Relaxed structures from a DFT study of Se on Pt's site in free-standing monolayer 1T-PtSe2

They can include metastable forms and reference structures, such as a clean host or a free molecule. Learned potentials proposed many of the starting structures, and made any amorphous part.

A slab (Pt24Se51, charge +2), relaxed in r2SCAN+rVV10:
75
Lattice="18.4222 0 0 -9.2111 15.9541 0 0 0 19" pbc="T T F"
Se 1.897 1.095 8.124
Se 16.524 1.097 8.123
Se 9.212 13.766 8.124
Se 9.211 1.049 8.175
Se 5.507 1.052 8.176
Se 12.914 1.053 8.175
Se 3.666 4.244 8.176
Se 7.358 4.248 8.166
Se 11.064 4.248 8.165
Se 14.757 4.243 8.175
Se 0 4.256 8.153
Se -1.836 7.449 8.181
Se 1.836 7.449 8.182
Se 5.514 7.453 8.176
Se 9.21 7.458 8.165
Se 12.907 7.453 8.173
Se -3.678 10.64 8.181
Se 0 10.636 8.194
Se 3.678 10.64 8.182
Se 7.368 10.658 8.176
Se 11.052 10.659 8.175
Se -5.525 13.826 8.155
Se -1.842 13.819 8.182
Se 1.842 13.819 8.181
Se 5.525 13.826 8.153
Se 0 0 9.501
Pt 3.66 0 9.5
Pt 7.365 0 9.5
Pt 11.057 0 9.499
Pt 14.762 0 9.499
Pt -1.829 3.17 9.499
Pt 1.83 3.169 9.499
Pt 5.523 3.189 9.498
Pt 9.211 3.189 9.487
Pt 12.899 3.189 9.497
Pt -3.683 6.378 9.498
Pt 0 6.377 9.501
Pt 3.682 6.378 9.501
Pt 7.367 6.382 9.488
Pt 11.054 6.382 9.486
Pt -5.529 9.576 9.499
Pt -1.844 9.571 9.512
Pt 1.843 9.572 9.513
Pt 5.528 9.576 9.501
Pt 9.211 9.577 9.498
Pt -7.381 12.784 9.5
Pt -3.688 12.765 9.502
Pt 0 12.765 9.512
Pt 3.688 12.766 9.501
Pt 7.381 12.784 9.499
Se 3.685 2.128 10.845
Se 7.369 2.134 10.818
Se 11.054 2.134 10.818
Se 14.737 2.128 10.845
Se -1.843 5.297 10.823
Se 1.841 5.295 10.824
Se 5.533 5.314 10.819
Se 9.211 5.318 10.805
Se 12.889 5.314 10.817
Se -3.698 8.501 10.823
Se -0.001 8.496 10.834
Se 3.697 8.502 10.826
Se 7.375 8.505 10.819
Se 11.047 8.505 10.817
Se -5.546 11.71 10.823
Se -1.853 11.705 10.835
Se 1.853 11.706 10.835
Se 5.546 11.712 10.823
Se 9.211 11.699 10.845
Se -3.704 14.901 10.824
Se 0 14.905 10.825
Se 3.704 14.902 10.823
Se 0.001 2.195 10.876
Se -7.314 14.859 10.877
Se 7.313 14.858 10.876

A slab (Pt24Se51), relaxed in r2SCAN+rVV10:
75
Lattice="18.4222 0 0 -9.2111 15.9541 0 0 0 19" pbc="T T F"
Se 1.934 1.116 8.081
Se 16.488 1.117 8.081
Se 9.211 13.721 8.081
Se 5.517 1.06 8.17
Se 9.211 1.058 8.174
Se 12.906 1.06 8.17
Se 3.677 4.248 8.17
Se 14.746 4.248 8.17
Se 0 4.256 8.176
Se 7.367 4.254 8.167
Se 11.055 4.254 8.167
Se -1.839 7.446 8.183
Se 1.839 7.446 8.183
Se 5.522 7.448 8.174
Se 9.211 7.448 8.167
Se 12.9 7.448 8.174
Se -3.682 10.639 8.183
Se 0 10.636 8.188
Se 3.682 10.639 8.183
Se 7.371 10.647 8.17
Se 11.051 10.647 8.17
Se -5.525 13.826 8.176
Se -1.843 13.824 8.183
Se 1.844 13.824 8.183
Se 5.525 13.826 8.176
Se 0 0.001 9.499
Pt 3.684 0 9.499
Pt 7.365 0 9.5
Pt 11.057 0 9.5
Pt 14.738 0 9.499
Pt -1.842 3.191 9.499
Pt 1.842 3.19 9.499
Pt 5.525 3.19 9.493
Pt 9.211 3.19 9.492
Pt 12.898 3.19 9.493
Pt -3.683 6.379 9.5
Pt 0 6.379 9.508
Pt 3.683 6.379 9.5
Pt 7.368 6.382 9.492
Pt 11.054 6.382 9.492
Pt -5.528 9.576 9.5
Pt -1.843 9.572 9.508
Pt 1.843 9.572 9.509
Pt 5.528 9.576 9.5
Pt 9.211 9.575 9.493
Pt -7.369 12.764 9.499
Pt -3.686 12.764 9.507
Pt 0 12.764 9.508
Pt 3.687 12.765 9.508
Pt 7.369 12.764 9.499
Se 3.685 2.127 10.823
Se 7.368 2.13 10.817
Se 11.055 2.13 10.817
Se 14.738 2.127 10.823
Se -1.84 5.306 10.829
Se 1.841 5.306 10.829
Se 5.528 5.315 10.818
Se 9.211 5.318 10.813
Se 12.894 5.315 10.817
Se -3.689 8.506 10.826
Se 0 8.506 10.834
Se 3.689 8.506 10.826
Se 7.372 8.509 10.818
Se 11.05 8.509 10.818
Se -5.536 11.707 10.829
Se -1.844 11.701 10.834
Se 1.844 11.701 10.834
Se 5.536 11.707 10.829
Se 9.211 11.7 10.823
Se -3.695 14.895 10.829
Se 0 14.896 10.826
Se 3.695 14.895 10.829
Se 0 2.237 10.919
Se -7.274 14.836 10.919
Se 7.274 14.836 10.919

A slab (Pt24Se51, charge +1, net moment 1 μB), relaxed in r2SCAN+rVV10:
75
Lattice="18.4222 0 0 -9.2111 15.9541 0 0 0 19" pbc="T T F"
Se 1.915 1.106 8.105
Se 16.507 1.106 8.105
Se 9.211 13.744 8.105
Se 5.512 1.056 8.174
Se 9.211 1.054 8.176
Se 12.91 1.056 8.174
Se 3.67 4.246 8.174
Se 14.752 4.246 8.174
Se 0 4.257 8.166
Se 7.363 4.251 8.167
Se 11.059 4.251 8.167
Se -1.837 7.448 8.184
Se 1.837 7.448 8.184
Se 5.518 7.45 8.176
Se 9.211 7.452 8.166
Se 12.904 7.45 8.176
Se -3.68 10.639 8.183
Se 0 10.636 8.192
Se 3.68 10.64 8.184
Se 7.369 10.653 8.174
Se 11.052 10.653 8.174
Se -5.524 13.825 8.165
Se -1.843 13.821 8.183
Se 1.843 13.822 8.184
Se 5.524 13.826 8.166
Se 0 0 9.5
Pt 3.672 0 9.5
Pt 7.365 0 9.501
Pt 11.057 0 9.501
Pt 14.751 0 9.5
Pt -1.836 3.18 9.5
Pt 1.836 3.18 9.5
Pt 5.524 3.19 9.495
Pt 9.211 3.19 9.49
Pt 12.898 3.19 9.496
Pt -3.683 6.379 9.501
Pt 0 6.379 9.507
Pt 3.683 6.379 9.501
Pt 7.368 6.382 9.49
Pt 11.054 6.382 9.49
Pt -5.529 9.576 9.501
Pt -1.843 9.572 9.512
Pt 1.843 9.572 9.512
Pt 5.528 9.576 9.501
Pt 9.211 9.575 9.495
Pt -7.375 12.775 9.499
Pt -3.687 12.765 9.506
Pt 0 12.764 9.512
Pt 3.687 12.765 9.506
Pt 7.375 12.775 9.5
Se 3.686 2.128 10.835
Se 7.368 2.133 10.818
Se 11.054 2.133 10.818
Se 14.736 2.128 10.835
Se -1.842 5.301 10.827
Se 1.842 5.301 10.827
Se 5.531 5.315 10.818
Se 9.211 5.318 10.81
Se 12.891 5.315 10.818
Se -3.693 8.504 10.826
Se 0 8.502 10.836
Se 3.693 8.504 10.826
Se 7.374 8.507 10.818
Se 11.048 8.507 10.818
Se -5.542 11.709 10.826
Se -1.848 11.703 10.836
Se 1.848 11.703 10.836
Se 5.541 11.709 10.827
Se 9.211 11.698 10.834
Se -3.7 14.899 10.827
Se 0 14.901 10.826
Se 3.7 14.899 10.827
Se 0 2.213 10.895
Se -7.296 14.848 10.895
Se 7.296 14.848 10.895

A slab (Pt24Se51, charge +1, net moment 1 μB), relaxed in HSE06:
75
Lattice="18.4601 0 0 -9.23 15.9869 0 0 0 19" pbc="T T F"
Se 1.905 1.097 8.125
Se 16.551 1.1 8.122
Se 9.231 13.789 8.122
Se 5.518 1.053 8.195
Se 9.23 1.051 8.196
Se 12.941 1.053 8.194
Se 3.675 4.249 8.193
Se 14.785 4.25 8.193
Se 0 4.262 8.186
Se 7.377 4.256 8.184
Se 11.083 4.257 8.184
Se -1.839 7.461 8.205
Se 1.84 7.461 8.204
Se 5.528 7.464 8.195
Se 9.23 7.466 8.184
Se 12.932 7.464 8.195
Se -3.686 10.66 8.204
Se 0 10.656 8.215
Se 3.687 10.66 8.204
Se 7.386 10.677 8.191
Se 11.075 10.677 8.192
Se -1.847 13.846 8.205
Se 1.847 13.846 8.205
Se -5.536 13.853 8.187
Se 5.537 13.853 8.186
Se 0 -0.001 9.504
Pt -1.838 3.182 9.498
Pt 1.838 3.181 9.498
Pt 5.534 3.193 9.491
Pt 9.23 3.194 9.486
Pt 12.926 3.193 9.491
Pt -3.689 6.388 9.498
Pt 0 6.388 9.505
Pt 3.69 6.388 9.497
Pt 7.383 6.393 9.485
Pt 11.077 6.393 9.485
Pt -5.541 9.594 9.497
Pt -1.847 9.589 9.511
Pt 1.847 9.589 9.511
Pt 5.541 9.595 9.497
Pt 9.23 9.594 9.49
Pt -7.392 12.801 9.497
Pt -3.695 12.789 9.506
Pt 0 12.788 9.512
Pt 3.696 12.789 9.505
Pt 7.392 12.801 9.495
Pt -5.554 15.984 9.5
Pt -1.851 15.984 9.499
Pt 1.851 15.984 9.499
Pt 5.554 15.984 9.498
Se 3.692 2.13 10.81
Se 7.382 2.136 10.793
Se 11.078 2.136 10.792
Se 14.768 2.13 10.81
Se -1.846 5.305 10.802
Se 1.846 5.305 10.801
Se 5.542 5.322 10.792
Se 9.23 5.327 10.783
Se 12.918 5.322 10.792
Se -3.703 8.518 10.801
Se 0 8.516 10.813
Se 3.703 8.518 10.8
Se 7.39 8.522 10.791
Se 11.07 8.522 10.791
Se -5.557 11.733 10.801
Se -1.853 11.725 10.813
Se 1.854 11.725 10.813
Se 5.558 11.734 10.8
Se 9.23 11.721 10.807
Se -3.711 14.928 10.803
Se 0 14.931 10.802
Se 3.711 14.928 10.803
Se 0 2.211 10.878
Se -7.319 14.88 10.878
Se 7.32 14.88 10.876

A slab (Pt24Se51), relaxed in HSE06:
75
Lattice="18.4601 0 0 -9.23 15.9869 0 0 0 19" pbc="T T F"
Se 1.93 1.114 8.104
Se 16.528 1.115 8.101
Se 9.231 13.76 8.104
Se 5.526 1.061 8.19
Se 9.23 1.06 8.193
Se 12.934 1.062 8.189
Se 0 4.263 8.196
Se 3.683 4.255 8.189
Se 7.382 4.262 8.186
Se 11.078 4.262 8.185
Se 14.777 4.255 8.189
Se -1.842 7.461 8.202
Se 1.843 7.461 8.202
Se 5.533 7.463 8.193
Se 9.23 7.463 8.185
Se 12.927 7.464 8.193
Se -3.69 10.661 8.202
Se 0 10.658 8.207
Se 3.69 10.661 8.201
Se 7.387 10.67 8.188
Se 11.074 10.671 8.19
Se -5.537 13.855 8.197
Se -1.848 13.852 8.202
Se 1.848 13.852 8.202
Se 5.538 13.855 8.195
Se 0 0 9.502
Pt 3.69 0 9.499
Pt 7.38 0 9.497
Pt 11.08 0 9.497
Pt 14.77 0 9.497
Pt -1.845 3.196 9.497
Pt 1.845 3.196 9.498
Pt 5.535 3.196 9.49
Pt 9.23 3.196 9.489
Pt 12.925 3.196 9.489
Pt -3.69 6.391 9.497
Pt 0 6.392 9.505
Pt 3.69 6.391 9.496
Pt 7.383 6.395 9.488
Pt 11.077 6.395 9.489
Pt -5.54 9.596 9.497
Pt -1.847 9.592 9.506
Pt 1.847 9.592 9.505
Pt 5.54 9.596 9.496
Pt 9.23 9.595 9.489
Pt -7.385 12.792 9.498
Pt -3.694 12.791 9.506
Pt 0 12.79 9.506
Pt 3.695 12.791 9.505
Pt 7.385 12.791 9.497
Se 3.692 2.132 10.799
Se 7.382 2.135 10.792
Se 11.078 2.134 10.792
Se 14.768 2.131 10.798
Se -1.844 5.317 10.804
Se 1.844 5.317 10.804
Se 5.54 5.326 10.792
Se 9.23 5.329 10.787
Se 12.92 5.326 10.792
Se -3.697 8.523 10.8
Se 0 8.524 10.809
Se 3.698 8.523 10.8
Se 7.387 8.526 10.792
Se 11.073 8.526 10.792
Se -5.548 11.732 10.805
Se -1.848 11.725 10.809
Se 1.848 11.725 10.809
Se 5.548 11.732 10.803
Se 9.23 11.723 10.798
Se -3.703 14.925 10.805
Se 0 14.927 10.801
Se 3.704 14.925 10.804
Se 0 2.24 10.899
Se -7.293 14.869 10.897
Se 7.292 14.867 10.897

A slab (Pt24Se51, charge -1, net moment 1 μB), relaxed in r2SCAN+rVV10:
75
Lattice="18.4222 0 0 -9.2111 15.9541 0 0 0 19" pbc="T T F"
Se 2.198 1.226 8.012
Se 16.152 1.32 7.98
Se 9.256 13.416 8.003
Se -9.205 15.947 8.031
Se 5.599 1.088 8.289
Se 12.831 1.091 8.297
Se -0.015 4.269 8.263
Se 3.704 4.277 8.317
Se 14.674 4.304 8.29
Se -1.85 7.448 8.345
Se 1.848 7.445 8.346
Se 12.887 7.434 8.35
Se -3.673 10.616 8.343
Se 0.009 10.633 8.345
Se 3.691 10.635 8.346
Se 7.361 10.608 8.317
Se 11.069 10.551 8.282
Se -5.481 13.798 8.254
Se -1.82 13.827 8.344
Se 1.841 13.834 8.346
Se 5.516 13.836 8.264
Se 9.217 1.073 8.355
Se 7.369 4.269 8.365
Se 11.019 4.271 8.351
Se 9.195 7.432 8.362
Se 5.519 7.451 8.376
Pt -7.342 12.73 9.54
Pt -5.498 15.942 9.543
Pt 14.721 0.026 9.559
Pt 1.821 3.16 9.562
Pt 12.873 3.204 9.643
Pt 16.543 3.209 9.555
Pt -0.003 6.366 9.645
Pt -3.676 12.758 9.643
Pt 3.703 12.777 9.644
Pt 7.394 12.795 9.563
Pt 11.051 0.001 9.678
Pt 5.52 3.187 9.656
Pt 9.199 3.194 9.687
Pt -3.689 6.388 9.675
Pt 3.672 6.373 9.684
Pt 7.358 6.385 9.698
Pt 11.043 6.387 9.684
Pt -5.516 9.565 9.671
Pt -1.833 9.568 9.674
Pt 1.85 9.571 9.672
Pt 5.53 9.588 9.684
Pt 9.211 9.574 9.653
Pt 0.011 12.761 9.674
Pt -1.834 15.947 9.674
Se 3.645 2.086 10.904
Se 14.74 2.131 10.912
Se -0.065 2.166 10.871
Se 9.232 11.744 10.904
Se -7.245 14.804 10.897
Se 7.334 14.93 10.863
Se 7.351 2.118 10.997
Se 11.054 2.128 10.996
Se -1.832 5.285 10.963
Se 1.812 5.255 10.957
Se 5.506 5.304 11.009
Se 9.202 5.322 11.019
Se 12.895 5.318 10.993
Se -3.667 8.519 11.02
Se 0.01 8.493 10.991
Se 3.679 8.513 11.015
Se 7.371 8.53 11.008
Se 11.053 8.525 10.993
Se -5.538 11.723 10.951
Se -1.837 11.699 10.994
Se 1.865 11.704 10.99
Se 5.571 11.759 10.958
Se -3.717 14.888 10.952
Se 0.001 14.873 11.02
Se 3.729 14.901 10.964

A slab (Pt24Se51, charge -1, net moment 3 μB), relaxed in r2SCAN+rVV10:
75
Lattice="18.4222 0 0 -9.2111 15.9541 0 0 0 19" pbc="T T F"
Se -8.955 15.676 7.726
Se 9.183 13.339 8.197
Se 2.151 1.337 8.286
Se 16.325 1.272 8.359
Se 7.36 10.56 8.529
Se 11.067 10.558 8.53
Se -5.54 13.827 8.49
Se 5.524 13.815 8.52
Se 5.557 1.074 8.567
Se 9.217 1.053 8.63
Se 12.887 1.066 8.591
Se 7.388 4.243 8.618
Se 11.059 4.238 8.63
Se 0.003 4.3 8.562
Se 3.731 4.292 8.554
Se 14.712 4.28 8.58
Se 5.541 7.437 8.599
Se 9.219 7.399 8.6
Se 12.893 7.436 8.608
Se -1.847 7.456 8.613
Se 1.849 7.458 8.607
Se -3.687 10.628 8.585
Se -0.001 10.643 8.598
Se 3.685 10.627 8.59
Se -1.842 13.835 8.588
Se 1.843 13.834 8.599
Pt 3.624 0.013 9.795
Pt 7.374 12.733 9.807
Pt 11.024 12.75 9.777
Pt 5.592 15.949 9.835
Pt -1.824 3.203 9.865
Pt 1.85 3.23 9.855
Pt 5.526 3.186 9.912
Pt 12.916 3.178 9.934
Pt -3.677 6.388 9.94
Pt 0.002 6.396 9.925
Pt 3.686 6.391 9.929
Pt 7.372 6.367 9.936
Pt 11.062 6.365 9.942
Pt 9.214 9.545 9.883
Pt -5.526 9.57 9.917
Pt -1.846 9.585 9.926
Pt 1.843 9.583 9.927
Pt 5.527 9.567 9.916
Pt -3.71 12.775 9.874
Pt -0.003 12.772 9.92
Pt 3.7 12.767 9.893
Pt -1.856 15.949 9.93
Pt 1.861 15.946 9.94
Pt 9.219 3.177 9.953
Se 9.212 11.7 11.149
Se 7.426 14.827 11.106
Se -7.444 14.872 11.053
Se 3.646 2.108 11.176
Se 14.798 2.098 11.199
Se -1.826 5.307 11.244
Se 1.839 5.323 11.243
Se 5.517 5.309 11.249
Se 7.374 8.511 11.236
Se 11.053 8.512 11.239
Se -5.57 11.745 11.184
Se -1.869 11.724 11.234
Se 1.856 11.717 11.24
Se 5.546 11.718 11.211
Se -3.774 14.9 11.186
Se 3.757 14.889 11.216
Se 7.354 2.114 11.259
Se 11.076 2.111 11.27
Se 0.031 2.33 11.274
Se 9.215 5.307 11.273
Se 12.915 5.308 11.263
Se -3.679 8.531 11.268
Se 0 8.525 11.256
Se 3.677 8.526 11.266
Se -0.005 14.881 11.265

A slab (Pt24Se51, charge -1, net moment 1 μB), relaxed in r2SCAN+rVV10:
75
Lattice="18.4222 0 0 -9.2111 15.9541 0 0 0 19" pbc="T T F"
Se 1.956 1.128 8.098
Se 16.469 1.128 8.094
Se 9.212 13.697 8.098
Se 5.525 1.066 8.16
Se 9.21 1.058 8.166
Se 12.897 1.066 8.156
Se 0.001 4.262 8.181
Se 3.687 4.251 8.157
Se 7.373 4.256 8.159
Se 11.049 4.257 8.158
Se 14.736 4.252 8.156
Se -1.84 7.447 8.189
Se 1.84 7.446 8.188
Se 5.523 7.448 8.164
Se 9.211 7.441 8.159
Se 12.9 7.449 8.166
Se -3.683 10.639 8.192
Se 0 10.636 8.195
Se 3.683 10.638 8.188
Se 7.373 10.635 8.158
Se 11.051 10.637 8.161
Se -5.52 13.823 8.187
Se -1.843 13.824 8.192
Se 1.842 13.824 8.189
Se 5.521 13.822 8.181
Se 0 0 9.495
Pt 3.706 0 9.504
Pt 7.361 0 9.502
Pt 11.062 0 9.5
Pt 14.716 0 9.497
Pt -1.853 3.209 9.497
Pt 1.853 3.21 9.5
Pt 5.528 3.191 9.486
Pt 9.211 3.189 9.486
Pt 12.895 3.192 9.483
Pt -3.68 6.375 9.499
Pt 0 6.383 9.513
Pt 3.681 6.375 9.499
Pt 7.367 6.383 9.485
Pt 11.055 6.383 9.486
Pt -5.531 9.58 9.503
Pt -1.844 9.571 9.516
Pt 1.845 9.571 9.514
Pt 5.531 9.579 9.5
Pt 9.211 9.571 9.487
Pt -7.358 12.745 9.504
Pt 7.358 12.744 9.5
Pt -3.683 12.763 9.519
Pt 0 12.765 9.516
Pt 3.684 12.763 9.514
Se 3.691 2.133 10.819
Se 7.369 2.131 10.812
Se 11.055 2.13 10.81
Se 14.731 2.131 10.814
Se -1.839 5.317 10.84
Se 1.84 5.319 10.841
Se 5.529 5.317 10.811
Se 9.211 5.318 10.806
Se 12.894 5.316 10.81
Se -3.688 8.505 10.837
Se 0.001 8.513 10.841
Se 3.689 8.506 10.835
Se 7.371 8.508 10.811
Se 11.05 8.507 10.813
Se -5.525 11.702 10.846
Se -1.837 11.697 10.844
Se 1.839 11.697 10.841
Se 5.525 11.702 10.841
Se 9.21 11.692 10.819
Se -3.685 14.888 10.846
Se 0.001 14.895 10.837
Se 3.687 14.888 10.84
Se -0.001 2.256 10.902
Se -7.258 14.827 10.906
Se 7.257 14.826 10.902

A slab (Pt24Se51, charge -1, net moment 1 μB), relaxed in HSE06:
75
Lattice="18.4601 0 0 -9.23 15.9869 0 0 0 19" pbc="T T F"
Se 1.957 1.129 8.126
Se 16.5 1.132 8.122
Se 9.231 13.731 8.127
Se 5.54 1.07 8.178
Se 9.23 1.062 8.186
Se 12.921 1.07 8.177
Se 0 4.272 8.205
Se 3.696 4.262 8.178
Se 7.389 4.266 8.178
Se 11.071 4.266 8.178
Se 14.764 4.262 8.177
Se -1.844 7.462 8.209
Se 1.844 7.462 8.208
Se 5.535 7.462 8.185
Se 9.23 7.455 8.178
Se 12.925 7.463 8.186
Se -3.689 10.659 8.209
Se 0 10.658 8.213
Se 3.69 10.659 8.208
Se 7.387 10.655 8.177
Se 11.073 10.654 8.178
Se -5.529 13.85 8.205
Se -1.846 13.852 8.209
Se 1.846 13.853 8.209
Se 5.53 13.851 8.204
Se 0 0 9.499
Pt 3.718 -0.001 9.499
Pt 7.377 0 9.499
Pt 11.083 0 9.498
Pt 14.742 0 9.498
Pt -1.859 3.22 9.499
Pt 1.858 3.219 9.499
Pt 5.541 3.199 9.483
Pt 9.23 3.196 9.484
Pt 12.92 3.199 9.483
Pt -3.688 6.389 9.498
Pt 0 6.397 9.513
Pt 3.689 6.389 9.498
Pt 7.383 6.395 9.484
Pt 11.077 6.396 9.484
Pt -5.541 9.598 9.498
Pt -1.847 9.591 9.513
Pt 1.848 9.591 9.512
Pt 5.542 9.598 9.498
Pt 9.23 9.589 9.483
Pt -7.37 12.768 9.499
Pt -3.689 12.788 9.514
Pt 0 12.791 9.513
Pt 3.69 12.788 9.513
Pt 7.371 12.768 9.498
Se 3.701 2.137 10.792
Se 7.384 2.135 10.788
Se 11.076 2.134 10.788
Se 14.759 2.137 10.791
Se -1.843 5.333 10.818
Se 1.844 5.333 10.818
Se 5.541 5.327 10.788
Se 9.23 5.329 10.784
Se 12.92 5.327 10.788
Se -3.695 8.524 10.811
Se 0 8.532 10.818
Se 3.696 8.524 10.811
Se 7.387 8.525 10.788
Se 11.073 8.525 10.788
Se -5.533 11.723 10.819
Se -1.84 11.72 10.819
Se 1.841 11.72 10.818
Se 5.534 11.724 10.818
Se 9.23 11.713 10.791
Se -3.689 14.917 10.82
Se 0 14.925 10.811
Se 3.69 14.917 10.818
Se 0 2.268 10.878
Se -7.27 14.855 10.874
Se 7.267 14.854 10.876

A slab (Pt24Se51, charge -2), relaxed in r2SCAN+rVV10:
75
Lattice="18.4222 0 0 -9.2111 15.9541 0 0 0 19" pbc="T T F"
Se 1.958 1.125 8.112
Se 12.888 1.075 8.145
Se 16.431 1.149 8.103
Se 14.723 4.256 8.145
Se 9.216 13.695 8.114
Se 5.533 1.071 8.157
Se 9.205 1.061 8.173
Se -0.004 4.263 8.195
Se 3.686 4.26 8.161
Se 7.377 4.257 8.157
Se 11.038 4.263 8.158
Se -1.838 7.447 8.204
Se 1.841 7.447 8.212
Se 9.213 7.437 8.157
Se 5.512 7.454 8.165
Se 12.894 7.452 8.174
Se -3.68 10.636 8.214
Se 0.005 10.633 8.219
Se 3.683 10.637 8.212
Se 7.365 10.633 8.163
Se 11.051 10.627 8.159
Se -5.505 13.814 8.189
Se -1.84 13.823 8.214
Se 1.844 13.822 8.203
Se 5.518 13.825 8.196
Se 0.001 0 9.49
Pt 7.355 0.001 9.515
Pt 14.695 0.009 9.504
Pt 1.854 3.214 9.505
Pt 5.531 3.191 9.487
Pt 9.207 3.19 9.49
Pt 12.892 3.193 9.48
Pt 16.551 3.223 9.504
Pt -3.674 6.368 9.508
Pt 0.001 6.382 9.532
Pt 3.681 6.375 9.514
Pt 7.365 6.384 9.484
Pt 11.051 6.385 9.49
Pt -5.534 9.584 9.516
Pt -1.84 9.566 9.536
Pt 1.851 9.568 9.542
Pt 5.531 9.579 9.515
Pt 9.214 9.569 9.489
Pt -7.336 12.729 9.507
Pt 7.356 12.741 9.507
Pt -3.68 12.761 9.538
Pt 0.007 12.764 9.536
Pt 3.685 12.763 9.533
Pt -5.481 15.943 9.506
Pt 1.859 15.952 9.507
Se 3.694 2.127 10.815
Se 7.368 2.132 10.82
Se 11.055 2.13 10.809
Se 14.719 2.138 10.82
Se 5.533 5.313 10.814
Se 9.208 5.32 10.81
Se 12.894 5.314 10.81
Se 7.376 8.505 10.815
Se 11.05 8.506 10.821
Se 9.216 11.691 10.817
Se -0.003 2.251 10.891
Se -1.837 5.321 10.858
Se 1.847 5.317 10.86
Se -3.682 8.501 10.855
Se 0.001 8.514 10.866
Se 3.7 8.5 10.869
Se -5.512 11.697 10.872
Se -1.826 11.691 10.865
Se 1.838 11.697 10.866
Se 5.53 11.696 10.861
Se -7.228 14.809 10.897
Se 7.26 14.832 10.893
Se -3.675 14.88 10.871
Se 0.008 14.893 10.853
Se 3.684 14.884 10.858

A slab (Pt24Se51, charge -2), relaxed in r2SCAN+rVV10:
75
Lattice="18.4222 0 0 -9.2111 15.9541 0 0 0 19" pbc="T T F"
Se 2.203 1.278 8.017
Se 16.222 1.268 8.014
Se 9.204 13.411 8.015
Se 0 0 8.244
Se 0.001 4.286 8.236
Se 14.675 4.298 8.25
Se -5.503 13.814 8.232
Se 5.498 13.81 8.236
Se 5.596 1.098 8.253
Se 9.21 1.079 8.308
Se 12.826 1.096 8.25
Se 3.746 4.301 8.255
Se 7.39 4.268 8.317
Se 11.03 4.268 8.316
Se 5.537 7.439 8.31
Se 9.21 7.42 8.317
Se 12.882 7.439 8.307
Se -1.853 7.452 8.305
Se 1.852 7.453 8.308
Se -3.686 10.624 8.303
Se -0.001 10.637 8.304
Se 3.682 10.624 8.308
Se 7.36 10.56 8.254
Se 11.058 10.56 8.251
Se -1.832 13.834 8.304
Se 1.83 13.833 8.306
Pt 3.72 0.009 9.519
Pt 14.7 0.006 9.519
Pt 1.866 3.222 9.523
Pt 16.556 3.219 9.518
Pt 7.353 12.727 9.522
Pt 11.063 12.73 9.517
Pt 5.537 3.199 9.613
Pt 9.21 3.192 9.649
Pt 12.884 3.198 9.609
Pt -3.686 6.39 9.634
Pt -0.001 6.379 9.61
Pt 3.685 6.392 9.638
Pt 11.052 6.382 9.649
Pt -5.522 9.568 9.634
Pt -1.844 9.574 9.633
Pt 1.84 9.574 9.636
Pt 5.518 9.568 9.638
Pt 9.21 9.56 9.611
Pt -3.69 12.766 9.606
Pt -0.002 12.764 9.634
Pt 3.685 12.765 9.611
Pt -1.836 15.952 9.635
Pt 1.834 15.952 9.635
Pt 7.369 6.382 9.651
Se -0.001 2.247 10.849
Se -7.272 14.835 10.842
Se 7.263 14.83 10.85
Se 3.667 2.118 10.871
Se 14.755 2.117 10.866
Se -1.827 5.292 10.923
Se 1.825 5.297 10.928
Se -5.542 11.728 10.921
Se 5.536 11.726 10.928
Se 9.21 11.721 10.869
Se -3.715 14.889 10.923
Se 3.713 14.89 10.925
Se 7.361 2.12 10.96
Se 11.061 2.12 10.958
Se 5.515 5.317 10.961
Se 9.211 5.319 10.984
Se 12.906 5.315 10.958
Se -3.669 8.519 10.981
Se -0.003 8.505 10.956
Se 3.665 8.52 10.986
Se 7.364 8.52 10.961
Se 11.056 8.52 10.959
Se -1.85 11.703 10.954
Se 1.843 11.703 10.957
Se -0.001 14.872 10.983

A slab (Pt24Se51, charge -2), relaxed in HSE06:
75
Lattice="18.4601 0 0 -9.23 15.9869 0 0 0 19" pbc="T T F"
Se 1.971 1.136 8.144
Se 16.479 1.143 8.138
Se 9.231 13.719 8.148
Se 5.553 1.077 8.165
Se 9.23 1.063 8.182
Se 12.909 1.077 8.166
Se -0.001 4.278 8.212
Se 3.706 4.268 8.167
Se 7.396 4.27 8.168
Se 11.064 4.27 8.169
Se 14.753 4.268 8.166
Se 9.231 7.447 8.167
Se -1.843 7.464 8.22
Se 1.844 7.463 8.22
Se 5.534 7.463 8.179
Se 12.926 7.463 8.181
Se 7.386 10.644 8.166
Se 11.075 10.641 8.165
Se -3.687 10.658 8.221
Se 0 10.658 8.229
Se 3.688 10.658 8.22
Se -5.521 13.846 8.212
Se 5.522 13.848 8.212
Se -1.843 13.851 8.222
Se 1.844 13.852 8.221
Se 0 0 9.488
Pt 7.374 0 9.502
Pt 11.087 0 9.502
Pt 14.718 0 9.5
Pt -1.87 3.239 9.5
Pt 1.868 3.239 9.5
Pt 5.545 3.201 9.476
Pt 9.23 3.196 9.478
Pt 12.916 3.201 9.477
Pt -3.687 6.386 9.502
Pt 0 6.4 9.525
Pt 3.688 6.386 9.501
Pt 7.383 6.396 9.477
Pt 11.077 6.396 9.478
Pt -5.543 9.601 9.502
Pt -1.848 9.59 9.527
Pt 1.849 9.59 9.526
Pt 5.543 9.6 9.501
Pt 9.23 9.585 9.475
Pt -7.356 12.748 9.499
Pt -3.686 12.786 9.527
Pt 0.001 12.792 9.527
Pt 3.688 12.786 9.526
Pt 7.358 12.751 9.499
Pt -5.487 15.985 9.499
Se 3.708 2.14 10.784
Se 7.384 2.137 10.784
Se 11.075 2.137 10.784
Se 14.751 2.141 10.786
Se -1.844 5.344 10.833
Se 1.846 5.344 10.833
Se 5.544 5.327 10.783
Se 9.23 5.33 10.778
Se 12.917 5.328 10.783
Se -3.695 8.524 10.826
Se 0.001 8.54 10.835
Se 3.696 8.524 10.826
Se 7.389 8.523 10.783
Se 11.072 8.524 10.783
Se -5.523 11.715 10.836
Se -1.831 11.715 10.837
Se 1.834 11.716 10.835
Se 5.525 11.715 10.835
Se 9.231 11.706 10.783
Se -3.677 14.912 10.836
Se 0 14.924 10.827
Se 3.679 14.911 10.835
Se 0 2.285 10.862
Se -7.254 14.846 10.854
Se 7.252 14.845 10.86
